Relaxed structures from a DFT study of interstitial Ru in ScAl7N8 (Cm)

They can include metastable forms and reference structures, such as a clean host or a free molecule. Learned potentials proposed many of the starting structures, and made any amorphous part.

A periodic cell (Al28N32RuSc4, charge +3, net moment 1 μB), relaxed in HSE06:
65
Lattice="-5.0116 6.3218 5.4805 5.0116 6.3218 -5.4805 -5.0257 6.3218 -5.484" pbc="T T T"
Al 0.177 11.138 -8.205
N -0.425 9.481 -7.536
N -0.521 12.634 -7.333
Al -2.426 12.654 -7.322
Al -3.33 9.481 -7.169
N 1.931 6.429 -5.555
Al -0.018 6.378 -5.5
Sc 0.004 9.481 -5.544
N 2.106 9.481 -5.527
N -2.95 12.631 -5.501
Al -0.018 12.584 -5.5
Sc -5.009 12.666 -5.481
Al -4.904 15.803 -5.546
N -3 15.803 -5.5
Sc -5.009 18.94 -5.481
N -3.145 9.481 -5.368
Al -5.103 9.481 -5.308
Al -2.421 14.201 -4.601
N -5.623 7.934 -4.482
Al -2.477 7.894 -4.523
N -0.596 7.852 -4.519
Al 2.54 7.936 -4.548
N -5.623 11.028 -4.482
Al -2.477 11.068 -4.523
N -0.596 11.11 -4.519
N -5.646 14.348 -4.471
N -5.646 17.258 -4.471
Ru -6.747 15.803 -3.505
N -2.962 4.731 -2.779
Al -0.022 4.84 -2.802
N 1.939 4.752 -2.768
Al 0.046 7.902 -2.765
Al 0.046 11.06 -2.765
N -2.962 14.232 -2.779
Al -4.976 7.917 -2.731
N -3.068 7.916 -2.703
N 1.946 7.882 -2.747
Al -4.976 11.045 -2.731
N -3.068 11.046 -2.703
Al -4.835 14.146 -2.725
N -5.624 9.481 -1.952
Al -2.384 3.159 -1.852
Al -2.466 6.324 -1.884
N -0.589 6.349 -1.928
Al -7.505 9.481 -1.887
Al -2.466 12.638 -1.884
N -0.589 12.614 -1.928
N -5.532 12.65 -1.852
N -0.338 3.159 -1.823
Al -2.402 9.481 -1.837
N -0.503 9.481 -1.833
Al -7.438 12.63 -1.842
N -3.081 6.212 -0.075
Sc -5.009 9.481 -0.037
N -7.962 12.653 -0.02
N -2.901 9.481 0.079
Al -2.614 7.705 0.812
Al -2.614 11.258 0.811
Al -2.471 4.704 0.932
N -5.55 7.791 0.922
Al -7.432 11.083 0.88
N -5.551 11.171 0.922
N -3.065 4.758 2.733
Al -5.034 7.8 2.678
N -3.073 7.888 2.713

A periodic cell (Al28N32RuSc4, charge +2), relaxed in HSE06:
65
Lattice="-5.0116 6.3218 5.4805 5.0116 6.3218 -5.4805 -5.0257 6.3218 -5.484" pbc="T T T"
Al 0.086 11.098 -8.203
N -0.651 9.481 -7.412
N -0.529 12.644 -7.333
Al -2.427 12.656 -7.33
Al -2.679 9.482 -7.072
N 1.913 6.45 -5.558
Al -4.906 15.803 -5.555
Al -0.035 6.366 -5.49
Sc 0.021 9.481 -5.498
N 2.088 9.481 -5.516
N -2.934 12.637 -5.5
Al -0.035 12.597 -5.489
Sc -5 12.654 -5.492
N -2.995 15.803 -5.502
Al -5.059 9.481 -5.419
N -3.116 9.482 -5.331
Al 2.555 7.947 -4.551
Al -2.43 14.208 -4.575
N -0.603 7.84 -4.507
Al -2.475 7.875 -4.498
N -5.608 7.958 -4.505
N -5.608 11.005 -4.505
Al -2.475 11.088 -4.497
N -0.603 11.123 -4.507
N -5.638 14.326 -4.52
N -5.638 17.28 -4.52
N -3.049 4.711 -2.776
N 1.975 4.741 -2.753
Al 0.035 4.756 -2.751
Al 0.039 7.877 -2.758
Al 0.039 11.085 -2.758
N -3.049 14.251 -2.775
Al -4.979 7.92 -2.747
N -3.07 7.901 -2.699
N 1.944 7.883 -2.749
Al -4.979 11.042 -2.747
N -3.07 11.061 -2.699
Al -4.925 14.186 -2.722
N -5.628 9.481 -1.96
Al -2.405 3.16 -1.852
Al -2.483 6.29 -1.889
N -0.596 6.312 -1.937
Al -7.508 9.481 -1.889
N -0.5 9.481 -1.851
N -5.54 12.64 -1.852
Al -2.483 12.672 -1.89
N -0.596 12.651 -1.937
N -0.474 3.159 -1.83
Al -2.406 9.481 -1.847
Al -7.438 12.628 -1.849
N -3.099 6.19 -0.077
Sc -5.026 9.481 -0.035
N -2.933 9.481 0.002
Sc -10.011 12.63 -0.012
N -7.945 12.647 -0.019
Al -2.624 7.688 0.786
Al -2.624 11.274 0.787
Al -2.457 4.693 0.929
Al -7.441 11.076 0.905
N -5.548 7.8 0.958
N -5.547 11.162 0.958
Ru -1.766 9.482 1.827
N -3.067 4.757 2.732
Al -4.976 7.884 2.729
N -3.036 7.899 2.727

A periodic cell (Al28N32RuSc4, charge +1, net moment 1 μB), relaxed in HSE06:
65
Lattice="-5.0116 6.3218 5.4805 5.0116 6.3218 -5.4805 -5.0257 6.3218 -5.484" pbc="T T T"
Al 0.061 11.01 -8.156
N -0.62 9.45 -7.38
Al -2.557 15.766 -7.363
Al -2.501 9.487 -7.311
Al -2.448 12.635 -7.311
N -0.532 12.619 -7.3
N -2.847 6.326 -5.483
Sc 0.023 9.428 -5.468
Al -4.99 9.506 -5.51
N -3.075 9.535 -5.477
N 2.093 9.451 -5.484
N -2.979 12.627 -5.491
Al 0.024 12.591 -5.452
N -2.998 15.743 -5.482
Al -4.945 15.758 -5.453
N 2.6 6.336 -5.443
Al -0.867 6.416 -5.413
N -5.636 10.981 -4.577
Al 2.669 7.931 -4.521
N -5.456 8.038 -4.483
Al -2.647 8.009 -4.466
Al -2.471 11.088 -4.545
N -0.592 11.098 -4.513
Al -2.487 14.148 -4.524
N -5.617 14.303 -4.502
N -0.757 7.904 -4.423
N -5.436 17.222 -4.446
Al -5.093 10.974 -2.852
Al 0.06 4.755 -2.766
N 1.925 7.861 -2.759
Al 0.043 11.038 -2.766
N -3.055 4.711 -2.685
N 1.971 4.747 -2.722
Al -4.987 7.894 -2.708
Al 0.018 7.867 -2.744
N -3.083 11.075 -2.693
Al -4.989 14.227 -2.734
N -3.071 14.226 -2.719
N -3.102 7.929 -2.647
N -0.617 6.303 -1.959
N -5.709 9.437 -1.981
N -0.467 12.626 -1.99
N -0.504 3.148 -1.866
Al -7.572 12.622 -1.933
N -5.617 12.628 -1.866
Al -2.327 12.713 -1.862
Al -2.412 3.141 -1.82
Al -2.497 6.317 -1.834
Al -2.411 9.475 -1.799
N -0.504 9.469 -1.801
Ru -4.13 11.375 -0.731
N -3.039 6.335 0.013
Sc -0.012 6.328 -0.03
Sc -5.186 9.345 -0.01
N -2.991 9.563 0.02
Sc -0.109 12.625 0.008
Al -2.479 4.72 0.898
Al -2.474 7.948 0.928
N -5.63 7.709 1.015
Al -7.583 10.987 0.981
Al -2.285 11.048 1.028
N -5.636 11.117 0.966
N -3.076 4.71 2.709
Al -4.939 7.888 2.722
N -3.052 7.914 2.731

A periodic cell (Al28N32RuSc4, net moment 2 μB), relaxed in HSE06:
65
Lattice="-5.0116 6.3218 5.4805 5.0116 6.3218 -5.4805 -5.0257 6.3218 -5.484" pbc="T T T"
Al 0.038 11.07 -8.3
Al -2.283 9.426 -7.584
N -0.456 9.449 -7.554
Al 2.429 9.459 -7.395
Al -2.442 12.591 -7.29
N -0.54 12.581 -7.279
Al -2.537 15.774 -7.274
Ru -4.182 9.579 -6.254
N -2.921 6.34 -5.47
Sc -5.006 6.494 -5.469
N -2.375 9.465 -5.469
Sc -0.15 9.461 -5.508
Sc -5.006 12.405 -5.483
N -2.916 12.586 -5.462
Al -4.993 15.774 -5.472
N 2.087 9.448 -5.443
N -3.05 15.78 -5.443
N -5.556 14.21 -4.597
Al -2.482 14.18 -4.555
N -5.559 17.337 -4.594
Al -2.341 7.839 -4.514
Al -2.332 11.092 -4.502
N -0.425 7.748 -4.44
Al 2.219 7.723 -4.414
N -0.424 11.172 -4.431
N -5.963 7.806 -4.256
N -5.948 11.068 -4.268
N -3.101 4.738 -2.765
N 1.998 4.747 -2.828
Al 0.019 4.795 -2.782
N -3.113 7.888 -2.767
N -3.105 11.03 -2.759
Al -4.965 14.155 -2.826
N -3.094 14.176 -2.761
Al -5.04 7.871 -2.673
Al -5.036 11.031 -2.679
N 1.843 7.846 -2.576
Al -0.018 7.861 -2.628
Al -0.012 11.068 -2.624
N -0.694 3.154 -1.992
Al -2.543 6.294 -1.857
N -0.672 6.287 -1.905
N -5.647 9.452 -1.878
Al -2.484 9.457 -1.852
N -0.658 12.651 -1.893
N -0.59 9.463 -1.815
Al -7.452 12.631 -1.817
N -5.551 12.644 -1.81
Al -2.534 12.624 -1.85
Al -5.012 6.334 0.017
N -3.108 6.338 -0.042
Sc -5.004 9.458 0.04
N -2.937 9.451 -0.025
Al -5.017 12.585 0.003
N -3.114 12.561 -0.039
Al -1.036 3.106 0.441
Al -2.411 7.859 0.844
Al -2.414 11.039 0.85
Al -7.503 11.062 0.92
N -5.616 7.794 0.982
N -5.628 11.13 0.965
Al -2.775 4.851 1.061
N -3.006 7.817 2.642
Al -4.971 7.835 2.724
N -3.161 4.735 2.899

A periodic cell (Al28N32RuSc4, charge -1, net moment 1 μB), relaxed in HSE06:
65
Lattice="-5.0116 6.3218 5.4805 5.0116 6.3218 -5.4805 -5.0257 6.3218 -5.484" pbc="T T T"
Al 0.029 11.063 -8.31
N -0.467 9.446 -7.577
Al -2.31 9.414 -7.536
Al 2.448 9.458 -7.389
Al -2.443 12.589 -7.293
N -0.539 12.575 -7.276
Al -2.537 15.773 -7.269
Ru -4.202 9.653 -6.251
N -2.919 6.347 -5.468
Sc -5.003 6.53 -5.472
N -2.329 9.462 -5.486
Sc -0.171 9.462 -5.517
Sc -4.999 12.351 -5.496
N -2.906 12.583 -5.462
Al -4.992 15.77 -5.472
N 2.102 9.446 -5.44
N -3.048 15.78 -5.437
N -5.549 14.195 -4.614
Al -2.48 14.173 -4.552
N -5.55 17.347 -4.612
Al -2.352 7.866 -4.523
Al -2.351 11.061 -4.511
N -0.418 7.748 -4.438
Al 2.212 7.738 -4.416
N -0.42 11.172 -4.425
N -5.986 7.785 -4.227
N -5.977 11.087 -4.231
N -3.112 4.739 -2.767
Al 0.02 4.771 -2.782
N 2.008 4.755 -2.833
N -3.113 7.889 -2.764
Al -4.972 14.156 -2.838
N -3.103 14.174 -2.763
Al -5.039 7.868 -2.666
Al -5.032 11.031 -2.674
N -3.101 11.031 -2.749
Al -0.024 7.856 -2.627
N 1.836 7.85 -2.567
Al -0.019 11.076 -2.62
N -0.711 3.15 -2.071
Al -2.544 6.289 -1.86
N -0.678 6.283 -1.914
N -5.643 9.45 -1.867
Al -2.531 12.63 -1.851
N -0.657 12.665 -1.895
Al -2.485 9.456 -1.849
N -0.594 9.463 -1.815
Al -7.452 12.627 -1.818
N -5.55 12.648 -1.806
Al -5.015 6.326 0.019
N -3.112 6.332 -0.047
N -2.933 9.449 -0.02
Al -5.015 12.592 0.003
N -3.114 12.564 -0.042
Sc -5.002 9.458 0.055
Al -0.963 3.105 0.472
Al -2.401 7.848 0.846
Al -2.406 11.044 0.853
Al -7.502 11.069 0.923
N -5.614 7.785 0.973
N -5.628 11.14 0.953
Al -2.785 4.834 1.06
N -3.001 7.803 2.638
Al -4.966 7.868 2.726
N -3.171 4.729 2.911

A periodic cell (Al28N32RuSc4, charge -2), relaxed in HSE06:
65
Lattice="-5.0116 6.3218 5.4805 5.0116 6.3218 -5.4805 -5.0257 6.3218 -5.484" pbc="T T T"
Al 0.018 11.062 -8.315
N -0.474 9.441 -7.593
Al -2.327 9.404 -7.519
Al 2.451 9.459 -7.397
Al -2.434 12.598 -7.299
N -0.531 12.579 -7.279
Al -2.536 15.777 -7.264
Ru -4.189 9.777 -6.228
N -2.912 6.345 -5.466
Sc -4.996 6.546 -5.469
N -2.295 9.439 -5.503
Sc -0.183 9.466 -5.525
Sc -4.949 12.242 -5.529
N -2.859 12.624 -5.472
Al -0.021 12.649 -5.453
Al -4.993 15.755 -5.469
N 2.099 9.44 -5.45
N -3.045 15.789 -5.431
Al -2.4 11.045 -4.556
N -5.541 14.168 -4.628
N -5.546 17.346 -4.623
Al -2.348 7.871 -4.533
Al -2.467 14.185 -4.546
N -0.399 7.75 -4.435
Al 2.193 7.745 -4.419
N -0.432 11.171 -4.423
N -6.006 7.771 -4.217
N -5.999 11.068 -4.209
Al -4.979 14.149 -2.854
N -3.126 4.746 -2.766
N 2.027 4.765 -2.835
N -3.116 7.895 -2.769
N -3.111 14.171 -2.765
Al 0.011 4.753 -2.731
Al -5.041 7.872 -2.667
Al -5.032 11.024 -2.676
N -3.099 11.032 -2.75
Al -0.027 7.856 -2.62
N 1.833 7.861 -2.566
Al -0.031 11.081 -2.623
N -0.737 3.147 -2.115
Al -2.551 6.292 -1.855
N -0.698 6.301 -1.919
N -5.64 9.447 -1.85
Al -2.531 12.632 -1.856
N -0.658 12.67 -1.887
Al -2.486 9.459 -1.85
N -0.597 9.467 -1.813
Al -7.452 12.623 -1.819
N -5.551 12.643 -1.803
N -3.128 6.326 -0.045
N -2.925 9.444 -0.016
Al -5.013 12.59 0.008
N -3.114 12.561 -0.047
Sc -4.994 9.464 0.076
Al -0.945 3.087 0.456
Al -2.388 7.829 0.845
Al -2.401 11.046 0.855
Al -7.492 11.073 0.934
N -5.601 7.792 0.986
N -5.619 11.148 0.966
Al -2.792 4.823 1.056
N -2.999 7.796 2.639
Al -4.965 7.892 2.756
N -3.182 4.727 2.916

A periodic cell (Al28N32RuSc4, charge -4), relaxed in HSE06:
65
Lattice="-5.0116 6.3218 5.4805 5.0116 6.3218 -5.4805 -5.0257 6.3218 -5.484" pbc="T T T"
Al -0.399 10.819 -8.337
N -0.55 12.563 -7.399
N -1.192 9.484 -7.276
Al -2.484 12.612 -7.343
Al -3.032 9.483 -7.247
Sc 0.13 9.483 -5.734
Al 0.012 6.486 -5.569
N 1.88 6.481 -5.567
Al 0.012 12.479 -5.57
N -2.774 6.373 -5.491
N -2.772 12.592 -5.493
N 2.255 9.483 -5.413
Al -5.002 9.484 -5.307
N -3.14 9.483 -5.287
Sc -4.885 12.94 -5.303
Sc -4.887 18.671 -5.304
Al 2.628 7.876 -4.552
Al -2.173 14.104 -4.606
N -5.533 7.852 -4.533
Al -2.402 7.941 -4.539
N -0.518 7.948 -4.508
Al -2.401 11.025 -4.539
N -0.517 11.018 -4.508
N -5.533 11.115 -4.533
Ru -3.551 15.802 -3.662
Al -5.414 14.467 -2.856
Al -4.92 7.833 -2.784
Al -4.921 11.134 -2.784
N -2.198 4.78 -2.709
N 1.727 4.833 -2.672
N -3.02 7.867 -2.727
N 1.999 7.914 -2.741
Al 0.09 7.973 -2.718
Al 0.09 10.992 -2.719
N -3.02 11.099 -2.728
N -2.194 14.186 -2.711
Al -0.179 4.873 -2.643
N -5.502 9.483 -2.147
Al -7.375 9.483 -1.916
Al -7.497 12.675 -1.861
N -5.564 12.724 -1.916
Al -2.347 6.359 -1.78
N -0.471 6.524 -1.756
Al -2.481 9.483 -1.836
N -0.554 9.483 -1.766
N -0.47 12.441 -1.756
Al -2.347 12.607 -1.781
Al -2.166 3.161 -1.705
N -0.236 3.162 -1.679
N -3.132 6.162 -0.086
N -7.312 9.482 -0.071
Sc -5.177 9.484 -0.119
N -3.128 9.485 -0.106
Al -0.489 9.483 0.264
Al -2.384 4.768 0.929
N -5.253 7.695 0.893
Al -3.011 7.839 0.92
Al -3.006 11.127 0.92
Al -7.187 11.183 0.877
N -5.257 11.272 0.894
N -1.191 7.9 0.969
N -1.188 11.065 0.97
N -3.013 4.729 2.74
Al -5.191 7.771 2.838
N -3.284 7.811 2.81

A periodic cell (Al28N32RuSc4, charge -3, net moment 1 μB), relaxed in HSE06:
65
Lattice="-5.0116 6.3218 5.4805 5.0116 6.3218 -5.4805 -5.0257 6.3218 -5.484" pbc="T T T"
Al 0.028 11.114 -8.256
N -0.492 9.492 -7.531
Al 2.351 9.48 -7.457
N -0.489 12.701 -7.369
Al -2.396 9.518 -7.317
Al -2.384 12.69 -7.321
Al -2.737 15.8 -7.238
N 2.046 9.434 -5.547
N -2.296 9.51 -5.454
Sc -0.156 9.451 -5.499
N -2.735 12.767 -5.517
Sc -4.977 6.443 -5.379
N -2.911 6.388 -5.409
Al -5.022 15.751 -5.384
N -3.107 15.849 -5.352
Sc -4.86 12.366 -5.349
Al 2.308 7.827 -4.471
Al -2.33 7.911 -4.473
Ru -4.088 10.023 -4.517
N -0.202 11.24 -4.537
Al -2.159 11.264 -4.543
N -5.558 14.19 -4.511
Al -2.401 14.283 -4.544
N -5.597 17.33 -4.529
N -0.435 7.724 -4.407
N -5.887 7.938 -4.441
N -6.041 10.982 -4.342
Al -5.015 8.091 -2.796
Al -4.997 14.168 -2.767
N -3.107 14.163 -2.762
Al 0.01 4.734 -2.681
N -3.112 4.806 -2.74
N 1.96 4.76 -2.709
N -3.033 7.92 -2.679
N 1.857 7.858 -2.663
N -2.198 11.122 -2.683
Al 0.01 7.796 -2.61
Al -5.249 10.94 -2.617
Al -0.2 11.133 -2.613
N -0.778 3.178 -1.965
N -0.61 6.242 -1.804
Al -2.485 6.332 -1.776
N -5.922 9.381 -1.804
Al -2.379 9.521 -1.806
Al -7.545 12.688 -1.78
N -5.636 12.672 -1.791
Al -2.39 12.693 -1.788
N -0.502 12.85 -1.79
N -0.439 9.376 -1.728
Al -0.955 3.164 -0.069
Sc -4.936 9.564 -0.066
N -3.071 6.415 0.01
Al -4.96 6.457 -0.039
N -2.851 9.473 0.04
Al -4.993 12.573 0.009
N -3.078 12.594 0.003
Al -2.438 11.052 0.942
Al -2.876 4.809 1.046
N -5.536 7.905 0.993
Al -2.399 7.904 0.952
Al -7.474 11.11 0.962
N -5.604 11.134 1.025
Al -4.96 7.99 2.755
N -3.048 7.965 2.776
N -3.249 4.798 2.922

A periodic cell (Al28N32RuSc4), relaxed in HSE06:
65
Lattice="-5.0116 6.3218 5.4805 5.0116 6.3218 -5.4805 -5.0257 6.3218 -5.484" pbc="T T T"
Al 0.062 10.99 -8.154
N -0.612 9.435 -7.369
Al -2.621 15.733 -7.375
Al -2.495 9.484 -7.311
Al -2.455 12.629 -7.315
N -0.536 12.587 -7.305
N -2.857 6.326 -5.488
Sc 0.028 9.421 -5.454
Al -4.976 9.524 -5.498
N 2.108 9.452 -5.471
N -3.066 9.551 -5.483
N -2.969 12.639 -5.489
N -3.022 15.748 -5.488
Al -4.959 15.75 -5.45
Al -0.869 6.419 -5.417
N 2.713 6.371 -5.418
Al 2.716 7.943 -4.505
N -5.386 8.035 -4.501
Al -2.685 8.006 -4.469
N -5.618 10.975 -4.515
Al -2.473 11.097 -4.532
N -0.59 11.108 -4.526
Al -2.458 14.172 -4.537
N -5.618 14.294 -4.497
N -0.794 7.915 -4.417
N -5.429 17.21 -4.439
Al 0.056 4.754 -2.776
N 1.882 7.829 -2.781
Al 0.031 11.046 -2.776
N -3.059 4.708 -2.676
N 1.971 4.741 -2.721
Al -4.987 7.844 -2.72
Al -0.01 7.851 -2.747
Al -5.113 10.902 -2.735
N -3.064 11.074 -2.692
Al -4.987 14.208 -2.729
N -3.06 14.237 -2.728
N -3.105 7.922 -2.63
N -5.822 9.31 -2.059
N -0.464 12.644 -2.023
N -0.502 3.158 -1.854
N -0.618 6.293 -1.934
Al -7.578 12.624 -1.935
N -5.648 12.637 -1.872
Al -2.325 12.723 -1.851
Al -2.405 3.143 -1.813
Al -2.495 6.31 -1.82
Al -2.416 9.487 -1.794
N -0.501 9.47 -1.807
Ru -4.088 11.451 -0.705
Sc -5.179 9.433 -0.14
Al -4.988 6.292 0.027
N -3.034 6.326 0.023
Sc -0.005 6.312 0.003
N -2.961 9.56 0.014
Sc -0.118 12.617 -0.012
Al -2.461 4.719 0.92
Al -2.479 7.957 0.923
N -5.602 7.769 0.972
Al -7.589 10.989 0.98
N -5.667 11.129 0.984
Al -2.283 11.059 1.022
N -3.095 4.706 2.712
Al -4.941 7.912 2.691
N -3.055 7.92 2.728

A periodic cell (Al28N32RuSc4, charge +4, net moment 2 μB), relaxed in DD-RSH-CAM:
65
Lattice="-5.0116 6.3218 5.4805 5.0116 6.3218 -5.4805 -5.0257 6.3218 -5.484" pbc="T T T"
Al 0.202 11.184 -8.21
N -0.448 9.481 -7.548
N -0.524 12.63 -7.315
Al -2.426 12.66 -7.306
Al -3.393 9.481 -7.145
N -2.96 6.332 -5.488
Al -0.021 6.382 -5.483
N 1.93 6.431 -5.545
Sc -0.002 9.481 -5.507
N 2.095 9.481 -5.513
N -2.96 12.63 -5.488
Al -0.021 12.58 -5.483
Sc -5.019 12.665 -5.471
Al -4.903 15.803 -5.54
N -3.006 15.803 -5.485
Sc -5.019 18.941 -5.471
N -3.154 9.481 -5.358
Al -5.111 9.481 -5.271
Al -2.417 14.2 -4.595
N -5.628 7.93 -4.464
Al -2.485 7.895 -4.508
N -0.603 7.854 -4.504
Al 2.538 7.937 -4.534
N -5.628 11.032 -4.464
Al -2.485 11.067 -4.508
N -0.603 11.108 -4.504
N -5.675 14.367 -4.441
N -5.675 17.239 -4.441
Ru -6.707 15.803 -3.423
N -2.962 4.728 -2.768
N 1.956 4.719 -2.765
Al -0.037 4.84 -2.793
Al 0.044 7.9 -2.752
Al 0.044 11.062 -2.752
N -2.962 14.234 -2.767
Al -4.98 7.923 -2.714
N -3.072 7.915 -2.685
N 1.942 7.878 -2.735
Al -4.981 11.039 -2.714
N -3.072 11.047 -2.685
Al -4.809 14.1 -2.73
Al -2.463 6.328 -1.871
N -0.588 6.345 -1.916
Al -7.51 9.481 -1.877
N -5.631 9.481 -1.938
Al -2.463 12.634 -1.871
N -0.588 12.618 -1.916
Al -2.381 3.159 -1.831
N -0.346 3.159 -1.807
Al -2.399 9.481 -1.829
N -0.506 9.481 -1.817
Al -7.438 12.624 -1.825
N -5.535 12.654 -1.835
N -3.082 6.21 -0.065
Sc -5.015 9.481 -0.025
N -2.897 9.481 0.126
Al -2.644 7.702 0.815
Al -2.644 11.26 0.815
Al -2.473 4.703 0.947
N -5.547 7.788 0.935
Al -7.428 11.084 0.886
N -5.547 11.174 0.935
N -3.07 4.762 2.745
Al -5.048 7.801 2.687
N -3.055 7.921 2.715

A periodic cell (Al28N32RuSc4, charge +3, net moment 1 μB), relaxed in DD-RSH-CAM:
65
Lattice="-5.0116 6.3218 5.4805 5.0116 6.3218 -5.4805 -5.0257 6.3218 -5.484" pbc="T T T"
Al 0.177 11.134 -8.206
N -0.426 9.481 -7.542
N -0.519 12.632 -7.333
Al -2.424 12.653 -7.321
Al -3.338 9.481 -7.169
N 1.934 6.424 -5.552
Al -0.018 6.376 -5.498
Sc 0.002 9.481 -5.548
N 2.106 9.481 -5.526
N -2.95 12.631 -5.501
Al -0.018 12.586 -5.498
Sc -5.01 12.665 -5.482
Al -4.903 15.803 -5.546
N -3 15.803 -5.499
Sc -5.01 18.941 -5.481
N -3.147 9.481 -5.371
Al -5.103 9.481 -5.304
Al -2.42 14.199 -4.598
N -5.625 7.936 -4.481
Al -2.475 7.894 -4.524
N -0.596 7.851 -4.52
Al 2.542 7.937 -4.549
N -5.625 11.026 -4.481
Al -2.475 11.068 -4.524
N -0.596 11.111 -4.52
N -5.647 14.351 -4.47
N -5.647 17.255 -4.47
Ru -6.747 15.803 -3.508
N -2.963 4.732 -2.777
N 1.939 4.748 -2.767
Al -0.022 4.842 -2.803
Al 0.046 7.901 -2.768
Al 0.046 11.062 -2.768
N -2.963 14.23 -2.777
Al -4.977 7.918 -2.732
N -3.068 7.915 -2.704
N 1.946 7.882 -2.748
Al -4.977 11.044 -2.732
N -3.068 11.047 -2.704
Al -4.834 14.15 -2.725
N -5.624 9.481 -1.953
Al -2.386 3.159 -1.852
Al -2.466 6.325 -1.884
N -0.59 6.349 -1.93
Al -7.504 9.481 -1.888
Al -2.466 12.637 -1.884
N -0.59 12.614 -1.93
N -5.53 12.652 -1.852
N -0.337 3.159 -1.822
Al -2.4 9.481 -1.84
N -0.503 9.481 -1.834
Al -7.435 12.631 -1.841
N -3.078 6.217 -0.071
Sc -5.011 9.481 -0.035
N -7.962 12.653 -0.02
N -2.902 9.481 0.08
Al -2.612 7.708 0.814
Al -2.612 11.254 0.814
Al -2.47 4.704 0.932
N -5.552 7.79 0.924
Al -7.432 11.085 0.882
N -5.552 11.172 0.924
N -3.065 4.759 2.733
Al -5.034 7.798 2.678
N -3.072 7.893 2.713

A periodic cell (Al28N32RuSc4, charge +2), relaxed in DD-RSH-CAM:
65
Lattice="-5.0116 6.3218 5.4805 5.0116 6.3218 -5.4805 -5.0257 6.3218 -5.484" pbc="T T T"
Al 0.086 11.1 -8.202
N -0.65 9.481 -7.42
N -0.529 12.646 -7.331
Al -2.425 12.656 -7.33
Al -2.676 9.482 -7.08
N 1.917 6.443 -5.553
Al -4.908 15.803 -5.555
Al -0.033 6.363 -5.487
Sc 0.021 9.481 -5.501
N 2.089 9.481 -5.515
N -2.933 12.637 -5.5
Al -0.033 12.599 -5.487
Sc -5 12.656 -5.491
N -2.996 15.803 -5.502
Al -5.056 9.481 -5.418
N -3.112 9.482 -5.34
Al 2.557 7.947 -4.553
Al -2.43 14.207 -4.573
N -0.602 7.838 -4.509
Al -2.472 7.876 -4.5
N -5.608 7.96 -4.506
N -5.608 11.003 -4.506
Al -2.472 11.087 -4.499
N -0.602 11.124 -4.509
N -5.637 14.331 -4.515
N -5.636 17.275 -4.516
N -3.05 4.714 -2.773
N 1.971 4.741 -2.754
Al 0.032 4.759 -2.751
Al 0.039 7.876 -2.761
Al 0.039 11.086 -2.761
N -3.049 14.249 -2.772
Al -4.98 7.923 -2.749
N -3.071 7.901 -2.702
N 1.944 7.883 -2.75
Al -4.98 11.04 -2.749
N -3.071 11.06 -2.702
Al -4.925 14.184 -2.721
N -5.63 9.481 -1.961
Al -2.405 3.16 -1.851
Al -2.484 6.293 -1.888
N -0.598 6.314 -1.936
Al -7.508 9.482 -1.89
N -0.5 9.481 -1.853
N -5.54 12.639 -1.85
N -0.598 12.648 -1.937
Al -2.484 12.669 -1.888
N -0.475 3.159 -1.831
Al -2.405 9.481 -1.847
Al -7.437 12.629 -1.849
N -3.095 6.197 -0.072
Sc -5.029 9.481 -0.034
N -2.937 9.481 0.001
Sc -10.011 12.628 -0.01
N -7.944 12.647 -0.018
Al -2.619 7.694 0.79
Al -2.619 11.267 0.79
Al -2.455 4.694 0.928
Al -7.441 11.076 0.907
N -5.55 7.8 0.96
N -5.549 11.162 0.96
Ru -1.775 9.482 1.827
N -3.068 4.758 2.73
Al -4.979 7.881 2.729
N -3.039 7.899 2.726

A periodic cell (Al28N32RuSc4, charge +1, net moment 1 μB), relaxed in DD-RSH-CAM:
65
Lattice="-5.0116 6.3218 5.4805 5.0116 6.3218 -5.4805 -5.0257 6.3218 -5.484" pbc="T T T"
Al 0.06 11.009 -8.159
N -0.622 9.452 -7.382
Al -2.553 15.768 -7.362
Al -2.502 9.487 -7.313
Al -2.446 12.635 -7.312
N -0.531 12.621 -7.301
N -2.847 6.324 -5.484
Sc 0.022 9.427 -5.468
Al -4.988 9.506 -5.506
N -3.074 9.534 -5.477
N 2.093 9.45 -5.484
N -2.977 12.626 -5.491
Al 0.023 12.591 -5.45
N -2.999 15.742 -5.48
Al -4.947 15.759 -5.451
N 2.608 6.337 -5.442
Al -0.877 6.41 -5.414
N -5.635 10.98 -4.574
Al 2.672 7.93 -4.522
N -5.456 8.041 -4.479
Al -2.641 8.009 -4.466
Al -2.468 11.088 -4.546
N -0.591 11.098 -4.512
Al -2.487 14.145 -4.523
N -5.615 14.302 -4.502
N -0.755 7.896 -4.427
N -5.439 17.221 -4.447
Al -5.093 10.977 -2.852
Al 0.057 4.758 -2.767
N 1.927 7.864 -2.759
Al 0.045 11.04 -2.766
N -3.059 4.71 -2.685
N 1.969 4.748 -2.726
Al -4.985 7.9 -2.707
Al 0.018 7.865 -2.747
N -3.082 11.075 -2.694
Al -4.991 14.23 -2.734
N -3.07 14.224 -2.718
N -3.103 7.93 -2.65
N -0.619 6.304 -1.96
N -5.704 9.443 -1.971
N -0.468 12.626 -1.991
N -0.505 3.148 -1.865
Al -7.571 12.624 -1.936
N -5.623 12.632 -1.865
Al -2.326 12.711 -1.86
Al -2.411 3.141 -1.82
Al -2.499 6.317 -1.836
Al -2.411 9.476 -1.799
N -0.505 9.469 -1.803
Ru -4.137 11.376 -0.738
N -3.038 6.333 0.012
Sc -0.011 6.327 -0.031
Sc -5.183 9.345 0.001
N -2.992 9.561 0.018
Sc -0.113 12.627 0.01
Al -2.477 4.718 0.899
Al -2.47 7.947 0.928
N -5.631 7.709 1.016
Al -7.583 10.985 0.982
Al -2.286 11.048 1.023
N -5.642 11.118 0.967
N -3.076 4.71 2.709
Al -4.94 7.885 2.723
N -3.055 7.915 2.729
